Relaxed point defects in C (R-3m)

Each is one defect in a periodic cell, named by the atoms that it adds and removes. Nearby atoms may have rearranged, and its site needn't be the most stable one. Unless it was free, the lattice is the bulk crystal's, which may come from another functional.

Sb in place of one C atom (C59Sb, charge +1), loosely relaxed in HSE06:
60
Lattice="-4.5752 -7.9244 0 -9.1504 0 0 -4.5752 -2.6415 -8.1698" pbc="T T T"
C -10.57 -5.305 -7.208
C -9.837 -4.038 -7.208
C -9.842 -6.493 -7.143
C -8.407 -6.511 -7.144
C -7.714 -5.31 -7.145
C -8.444 -4.076 -7.146
Sb -12.613 -3.282 -6.7
C -11.844 -5.273 -6.586
C -10.502 -2.945 -6.595
C -10.302 -7.581 -6.359
C -7.949 -7.592 -6.36
C -6.552 -5.169 -6.356
C -7.734 -3.136 -6.359
C -9.13 -8.285 -5.839
C -6.542 -3.801 -5.835
C -12.193 -6.254 -5.683
C -9.831 -2.157 -5.685
C -11.447 -7.45 -5.615
C -6.806 -7.453 -5.605
C -6.108 -6.23 -5.596
C -8.424 -2.215 -5.607
C -9.134 -8.843 -4.62
C -6.052 -3.514 -4.62
C -12.389 -3.419 -4.594
C -12.922 -6.033 -4.374
C -10.391 -1.634 -4.375
C -11.658 -8.186 -4.34
C -6.599 -8.197 -4.326
C -5.36 -6.04 -4.323
C -7.891 -1.657 -4.337
C -10.374 -8.932 -3.779
C -7.89 -8.914 -3.776
C -5.383 -4.566 -3.77
C -12.889 -4.545 -3.784
C -11.671 -2.415 -3.786
C -6.601 -2.397 -3.779
C -12.211 -7.06 -3.515
C -6.038 -7.083 -3.469
C -9.144 -1.734 -3.509
C -9.835 -8.391 -2.5
C -8.424 -8.4 -2.489
C -12.134 -4.373 -2.519
C -6.098 -4.359 -2.498
C -11.439 -3.148 -2.512
C -6.803 -3.138 -2.503
C -11.73 -6.794 -2.289
C -9.134 -2.293 -2.287
C -6.525 -6.803 -2.248
C -10.537 -7.468 -1.758
C -11.703 -5.432 -1.757
C -10.302 -2.999 -1.759
C -7.955 -2.992 -1.764
C -7.724 -7.472 -1.735
C -6.549 -5.432 -1.739
C -9.827 -6.534 -0.958
C -10.542 -5.288 -0.963
C -7.711 -5.284 -0.952
C -9.846 -4.079 -0.966
C -8.41 -4.077 -0.966
C -8.433 -6.538 -0.947

Sb in place of one C atom (C59Sb, atomic moments summing to 0.5 μB), loosely relaxed in HSE06:
60
Lattice="-4.5752 -7.9244 0 -9.1504 0 0 -4.5752 -2.6415 -8.1698" pbc="T T T"
C -10.558 -5.317 -7.216
C -9.825 -4.046 -7.216
C -9.829 -6.503 -7.142
C -8.393 -6.522 -7.137
C -7.702 -5.32 -7.137
C -8.433 -4.086 -7.143
Sb -12.591 -3.306 -6.693
C -11.835 -5.279 -6.599
C -10.497 -2.952 -6.608
C -10.289 -7.588 -6.358
C -7.724 -3.146 -6.357
C -7.938 -7.599 -6.349
C -6.543 -5.177 -6.344
C -9.119 -8.292 -5.83
C -6.53 -3.807 -5.828
C -12.183 -6.256 -5.689
C -9.825 -2.163 -5.695
C -6.796 -7.455 -5.593
C -11.432 -7.449 -5.613
C -6.101 -6.237 -5.586
C -8.417 -2.226 -5.61
C -9.122 -8.853 -4.611
C -6.041 -3.522 -4.613
C -12.455 -3.376 -4.602
C -12.917 -6.036 -4.381
C -10.386 -1.637 -4.383
C -11.652 -8.188 -4.341
C -6.588 -8.196 -4.315
C -5.355 -6.047 -4.313
C -7.886 -1.663 -4.34
C -10.37 -8.935 -3.775
C -7.876 -8.921 -3.756
C -5.368 -4.571 -3.756
C -12.925 -4.535 -3.793
C -11.694 -2.384 -3.792
C -6.596 -2.4 -3.777
C -12.208 -7.06 -3.521
C -6.029 -7.088 -3.455
C -9.143 -1.739 -3.519
C -9.836 -8.381 -2.498
C -8.426 -8.386 -2.481
C -12.154 -4.361 -2.536
C -6.111 -4.361 -2.49
C -11.458 -3.14 -2.53
C -6.811 -3.142 -2.502
C -11.735 -6.786 -2.296
C -9.143 -2.295 -2.296
C -6.529 -6.798 -2.242
C -10.54 -7.456 -1.76
C -11.713 -5.42 -1.774
C -10.316 -2.994 -1.773
C -7.966 -2.994 -1.764
C -7.732 -7.463 -1.726
C -6.558 -5.425 -1.731
C -9.838 -6.523 -0.962
C -10.558 -5.275 -0.975
C -9.863 -4.069 -0.976
C -8.422 -4.069 -0.966
C -8.445 -6.526 -0.945
C -7.724 -5.275 -0.949

Sb in place of one C atom (C59Sb, charge -1), loosely relaxed in HSE06:
60
Lattice="-4.5752 -7.9244 0 -9.1504 0 0 -4.5752 -2.6415 -8.1698" pbc="T T T"
C -10.552 -5.32 -7.191
C -9.82 -4.05 -7.197
C -9.821 -6.506 -7.114
C -8.392 -6.524 -7.105
C -7.699 -5.323 -7.108
C -8.427 -4.093 -7.12
Sb -12.581 -3.3 -6.652
C -11.832 -5.275 -6.581
C -10.495 -2.956 -6.595
C -10.272 -7.601 -6.329
C -7.949 -7.613 -6.319
C -6.536 -5.164 -6.32
C -7.71 -3.154 -6.336
C -9.109 -8.327 -5.827
C -6.503 -3.805 -5.823
C -12.182 -6.267 -5.682
C -9.816 -2.158 -5.692
C -11.431 -7.458 -5.606
C -6.792 -7.451 -5.573
C -6.106 -6.242 -5.566
C -8.408 -2.224 -5.607
C -9.107 -8.964 -4.613
C -5.969 -3.493 -4.612
C -12.694 -3.23 -4.572
C -12.921 -6.039 -4.384
C -10.381 -1.632 -4.384
C -11.648 -8.191 -4.332
C -6.583 -8.19 -4.296
C -5.36 -6.052 -4.294
C -7.882 -1.666 -4.332
C -10.367 -8.948 -3.769
C -12.969 -4.503 -3.795
C -11.732 -2.357 -3.79
C -6.591 -2.398 -3.768
C -7.86 -8.907 -3.732
C -5.377 -4.587 -3.735
C -12.215 -7.06 -3.522
C -9.144 -1.735 -3.52
C -6.027 -7.087 -3.433
C -12.163 -4.351 -2.564
C -11.466 -3.135 -2.556
C -9.836 -8.369 -2.503
C -8.43 -8.367 -2.476
C -6.128 -4.365 -2.482
C -6.823 -3.146 -2.502
C -11.747 -6.783 -2.295
C -9.15 -2.287 -2.294
C -6.533 -6.794 -2.221
C -10.547 -7.446 -1.764
C -11.722 -5.413 -1.794
C -10.324 -2.989 -1.789
C -7.977 -2.991 -1.763
C -7.74 -7.452 -1.709
C -6.57 -5.42 -1.712
C -9.851 -6.513 -0.963
C -10.571 -5.266 -0.989
C -9.876 -4.06 -0.987
C -8.436 -4.06 -0.96
C -8.458 -6.517 -0.933
C -7.738 -5.266 -0.934
